Relaxed structures from a DFT study of the aqueous cleavage of the Si-O bond of Si(OSiH3)2F-OSiH3 (a cluster model of SiO2) by NH3; 3 further explicit waters

They can include metastable forms and fragments. Learned potentials proposed many of the starting structures.

The reactants' complex (1 F, 18 H, 1 N, 6 O and 4 Si atoms, singlet), relaxed in B3LYP-D4 in a continuum of water:
30
pbc="F F F"
F 0.136 -2.852 0.637
Si 0.574 -1.413 0.057
O 1.973 -1.669 -0.694
Si 3.254 -1.119 -1.58
O -0.614 -0.97 -0.931
Si -1.148 -0.632 -2.456
O 0.696 -0.46 1.344
Si 1.572 0.666 2.179
N -2.802 -1.217 1.549
O -0.956 2.582 -0.237
O -2.117 1.401 1.914
O 1.35 1.347 -1.106
H 3.96 -0.037 -0.86
H 4.168 -2.273 -1.75
H 2.801 -0.653 -2.909
H -1.662 0.754 -2.494
H -0.041 -0.796 -3.426
H -2.243 -1.577 -2.776
H 1.041 2.021 1.931
H 1.441 0.338 3.618
H 2.995 0.592 1.777
H -3.763 -1.422 1.83
H -2.717 -1.483 0.565
H -2.935 1.856 2.163
H -1.589 2.506 -0.966
H 0.542 1.812 -0.78
H -1.397 2.131 0.531
H -2.383 0.434 1.781
H 2.066 1.987 -0.988
H -2.201 -1.852 2.079

The products' complex (1 F, 18 H, 1 N, 6 O and 4 Si atoms, singlet), relaxed in B3LYP-D4 in a continuum of water:
30
pbc="F F F"
F -0.276 -2.467 -0.783
Si -0.357 -0.75 -0.88
O -1.638 -0.68 0.171
Si -2.597 -1.787 0.925
O -0.679 -0.778 -2.506
Si -0.933 -1.958 -3.627
O -0.026 1.978 1.858
Si -0.303 0.835 3.02
N -0.395 1.181 -0.938
O 2.412 2.964 1.481
O 3.071 1.396 -0.634
O 1.221 -0.606 -0.341
H -1.831 -2.561 1.931
H -3.675 -1.037 1.61
H -3.206 -2.72 -0.054
H 0.27 -2.809 -3.794
H -2.09 -2.809 -3.254
H -1.226 -1.279 -4.911
H -1.764 0.608 3.066
H 0.165 1.315 4.347
H 0.388 -0.443 2.718
H -1.288 1.522 -1.305
H 0.339 1.581 -1.529
H -0.285 1.575 0.012
H 2.74 2.398 0.734
H 0.897 2.356 1.771
H 2.44 0.64 -0.546
H 3.015 2.789 2.219
H 1.659 -1.45 -0.154
H 3.953 0.996 -0.609

An intermediate (1 F, 18 H, 1 N, 6 O and 4 Si atoms, singlet), relaxed in B3LYP-D4 in a continuum of water:
30
pbc="F F F"
F 0.707 -0.023 -2.666
Si 0.145 -0.362 -1.013
O -0.255 1.271 -0.88
Si -0.168 2.504 -1.98
O -0.355 -0.653 0.603
Si -1.087 -1.88 1.375
O -0.971 -1.432 -1.651
Si -1.343 -1.92 -3.177
N -0.792 1.988 1.803
O 1.233 0.879 3.387
O 1.709 -0.872 -0.648
O 2.552 -1.004 1.925
H 1.225 2.788 -2.396
H -0.699 3.698 -1.275
H -1.011 2.244 -3.17
H -0.96 -1.652 2.838
H -2.538 -1.964 1.056
H -0.474 -3.198 1.057
H -2.447 -2.905 -3.051
H -0.196 -2.586 -3.844
H -1.814 -0.794 -4.021
H -0.773 3.01 1.873
H -1.71 1.65 2.109
H -0.046 1.571 2.415
H 1.72 0.189 2.864
H -0.63 1.69 0.816
H 2.336 -0.799 -1.382
H 0.856 0.4 4.14
H 3.513 -0.882 1.915
H 2.272 -0.957 0.975

An intermediate (1 F, 18 H, 1 N, 6 O and 4 Si atoms, singlet), relaxed in B3LYP-D4 in a continuum of water:
30
pbc="F F F"
F 1.971 -1.307 -0.159
Si 0.655 -0.49 0.615
O -0.133 -1.922 0.887
Si 0.183 -3.51 0.572
O 0.343 0.381 -0.778
Si 0.829 0.11 -2.345
O 1.652 0.155 1.766
Si 3.267 0.067 2.092
N -0.835 0.401 1.453
O -0.678 3.004 -0.619
O -3.109 2.231 -1.628
O -3.145 -0.154 -0.254
H 1.425 -3.954 1.25
H -0.962 -4.287 1.102
H 0.301 -3.754 -0.885
H 0.045 1.051 -3.179
H 2.272 0.394 -2.52
H 0.529 -1.281 -2.751
H 3.681 -1.33 2.369
H 3.504 0.892 3.301
H 4.069 0.609 0.969
H -0.986 0.054 2.404
H -0.711 1.414 1.528
H -1.708 0.231 0.919
H -0.132 3.582 -1.173
H -0.245 2.125 -0.662
H -3.799 2.838 -1.321
H -2.26 2.61 -1.291
H -2.849 -0.838 -0.873
H -3.171 0.678 -0.789

An intermediate (1 F, 18 H, 1 N, 6 O and 4 Si atoms, singlet), relaxed in B3LYP-D4 in a continuum of water:
30
pbc="F F F"
F 0.15 -0.918 -1.793
Si 0.307 -0.698 -0.12
O 1.962 -0.254 -0.182
Si 2.704 1.139 -0.597
O 0.173 -0.72 1.603
Si 1.266 -0.607 2.81
O -0.333 0.914 -0.261
Si -0.975 1.898 0.883
N 0.864 -2.576 -0.058
O -1.393 1.481 -2.721
O -3.082 -0.519 -1.962
O -1.508 -1.425 -0.085
H 2.385 2.255 0.33
H 4.17 0.904 -0.543
H 2.353 1.572 -1.975
H 2.043 0.657 2.777
H 2.232 -1.741 2.763
H 0.531 -0.67 4.099
H -0.008 2.261 1.946
H -2.175 1.297 1.521
H -1.392 3.145 0.191
H 1.192 -2.896 -0.973
H 1.635 -2.725 0.599
H 0.106 -3.204 0.223
H -1.726 2.389 -2.657
H -0.903 1.323 -1.876
H -2.585 0.265 -2.312
H -3.914 -0.164 -1.613
H -1.939 -1.315 0.778
H -2.142 -1.073 -0.794

An intermediate (1 F, 18 H, 1 N, 6 O and 4 Si atoms, singlet), relaxed in B3LYP-D4 in a continuum of water:
30
pbc="F F F"
F -0.599 1.82 -0.171
Si -0.093 0.325 0.432
O 0.756 -1.129 0.819
Si 0.741 -2.198 2.051
O -1.057 0.366 1.853
Si -2.651 0.119 2.095
O 1.205 0.353 -1.042
Si 2.248 -0.942 -1.342
N 1.264 1.349 1.412
O -1.83 0.509 -3.018
O 0.568 1.717 -3.126
O -1.257 -0.456 -0.595
H 1.14 -1.559 3.334
H 1.72 -3.268 1.734
H -0.596 -2.819 2.235
H -3.06 -1.284 1.823
H -2.942 0.409 3.524
H -3.495 1.015 1.261
H 1.532 -2.212 -1.573
H 3.269 -1.049 -0.283
H 2.918 -0.55 -2.608
H 1.621 0.844 2.228
H 2.073 1.594 0.836
H -1.667 0.145 -2.102
H -0.37 1.386 -3.188
H -2.614 1.072 -2.934
H -1.175 -1.419 -0.603
H 0.5 2.672 -2.977
H 0.982 0.963 -1.834
H 0.87 2.228 1.758

An intermediate (1 F, 18 H, 1 N, 6 O and 4 Si atoms, singlet), relaxed in B3LYP-D4 in a continuum of water:
30
pbc="F F F"
F 1.678 -0.111 0.991
Si 0.495 -0.212 -0.212
O -0.912 -0.539 -1.159
Si -1.259 -0.574 -2.752
O -0.704 -0.76 1.245
Si -2.344 -1.079 0.991
O 1.559 0.045 -1.536
Si 2.279 1.388 -2.118
N 0.971 -2.114 -0.299
O 0.409 2.486 2.518
O -0.124 0.084 3.603
O 0.098 1.455 0.071
H -0.99 0.73 -3.411
H -2.703 -0.886 -2.893
H -0.479 -1.625 -3.459
H -3.069 0.073 0.422
H -2.857 -1.321 2.364
H -2.52 -2.31 0.198
H 3.194 0.974 -3.214
H 1.305 2.36 -2.681
H 3.085 2.09 -1.084
H 0.653 -2.561 -1.163
H 0.584 -2.659 0.477
H 1.987 -2.229 -0.263
H -0.274 3.158 2.658
H 0.271 2.156 1.585
H 0.104 1.017 3.339
H 0.689 -0.288 3.979
H -0.703 1.74 -0.388
H -0.423 -0.488 2.191
